Relaxed crystal structures

Cd4Ti5N4 (P-3m1), relaxed in r2SCAN:
{"group": "P-3m1", "cell": {"a": 3.033, "c": 21.943}, "sites": [["Ti", "1a", 0, 0, 0], ["N", "2d", "1/3", "2/3", 0.0544], ["Ti", "2d", "2/3", "1/3", 0.1107], ["N", "2c", 0, 0, 0.1675], ["Ti", "2d", "1/3", "2/3", 0.2154], ["Cd", "2d", "2/3", "1/3", 0.3248], ["Cd", "2d", "1/3", "2/3", 0.4412]]}

Ti2Sn2N (P-3m1), relaxed in r2SCAN:
{"group": "P-3m1", "cell": {"a": 3.117, "c": 10.756}, "sites": [["N", "1a", 0, 0, 0], ["Ti", "2d", "1/3", "2/3", 0.1005], ["Sn", "2d", "2/3", "1/3", 0.3309]]}

Cd4Ti8N7 (P-3m1), relaxed in r2SCAN:
{"group": "P-3m1", "cell": {"a": 3.014, "c": 29.352}, "sites": [["N", "1a", 0, 0, 0], ["Ti", "2d", "1/3", "2/3", 0.0419], ["N", "2d", "2/3", "1/3", 0.0831], ["Ti", "2c", 0, 0, 0.1238], ["N", "2d", "1/3", "2/3", 0.1658], ["Ti", "2d", "2/3", "1/3", 0.208], ["N", "2c", 0, 0, 0.2498], ["Ti", "2d", "1/3", "2/3", 0.2869], ["Cd", "2d", "2/3", "1/3", 0.3689], ["Cd", "2d", "1/3", "2/3", 0.456]]}

Hg4Ti8N7 (P-3m1), relaxed in r2SCAN:
{"group": "P-3m1", "cell": {"a": 3.021, "c": 30.259}, "sites": [["N", "1a", 0, 0, 0], ["Ti", "2d", "1/3", "2/3", 0.0405], ["N", "2d", "2/3", "1/3", 0.0805], ["Ti", "2c", 0, 0, 0.12], ["N", "2d", "1/3", "2/3", 0.1605], ["Ti", "2d", "2/3", "1/3", 0.2015], ["N", "2c", 0, 0, 0.242], ["Ti", "2d", "1/3", "2/3", 0.2777], ["Hg", "2d", "2/3", "1/3", 0.3555], ["Hg", "2d", "1/3", "2/3", 0.45]]}

Cd4Ti8N7 (P-3m1), relaxed in PBEsol:
{"group": "P-3m1", "cell": {"a": 2.995, "c": 29}, "sites": [["N", "1a", 0, 0, 0], ["Ti", "2d", "1/3", "2/3", 0.0421], ["N", "2d", "2/3", "1/3", 0.0835], ["Ti", "2c", 0, 0, 0.1244], ["N", "2d", "1/3", "2/3", 0.1666], ["Ti", "2d", "2/3", "1/3", 0.209], ["N", "2c", 0, 0, 0.2512], ["Ti", "2d", "1/3", "2/3", 0.2882], ["Cd", "2d", "2/3", "1/3", 0.3703], ["Cd", "2d", "1/3", "2/3", 0.4567]]}

Cd4Ti8N7 (R-3m), relaxed in r2SCAN:
{"group": "R-3m", "cell": {"a": 3.011, "c": 88.295}, "sites": [["N", "3a", 0, 0, 0], ["Ti", "6c", 0, 0, 0.3473], ["N", "6c", 0, 0, 0.6943], ["Ti", "6c", 0, 0, 0.0412], ["N", "6c", 0, 0, 0.3885], ["Ti", "6c", 0, 0, 0.7358], ["N", "6c", 0, 0, 0.0831], ["Ti", "6c", 0, 0, 0.4288], ["Cd", "6c", 0, 0, 0.7894], ["Cd", "6c", 0, 0, 0.152]]}

Cd4Ti8N7 (P4mm), relaxed in r2SCAN:
{"group": "P4mm", "cell": {"a": 2.982, "c": 26.845}, "sites": [["Ti", "1a", 0, 0, 0], ["N", "1b", 0.5, 0.5, -0.002], ["Ti", "1b", 0.5, 0.5, 0.0768], ["N", "1a", 0, 0, 0.0764], ["Ti", "1a", 0, 0, 0.1563], ["N", "1b", 0.5, 0.5, 0.1559], ["Ti", "1b", 0.5, 0.5, 0.235], ["N", "1a", 0, 0, 0.2347], ["Ti", "1a", 0, 0, 0.3129], ["N", "1b", 0.5, 0.5, 0.3144], ["Ti", "1b", 0.5, 0.5, 0.3944], ["N", "1a", 0, 0, 0.3927], ["Ti", "1a", 0, 0, 0.4699], ["N", "1b", 0.5, 0.5, 0.4726], ["Ti", "1b", 0.5, 0.5, 0.5478], ["Cd", "1a", 0, 0, 0.6289], ["Cd", "1b", 0.5, 0.5, 0.714], ["Cd", "1a", 0, 0, 0.8017], ["Cd", "1b", 0.5, 0.5, 0.8937]]}
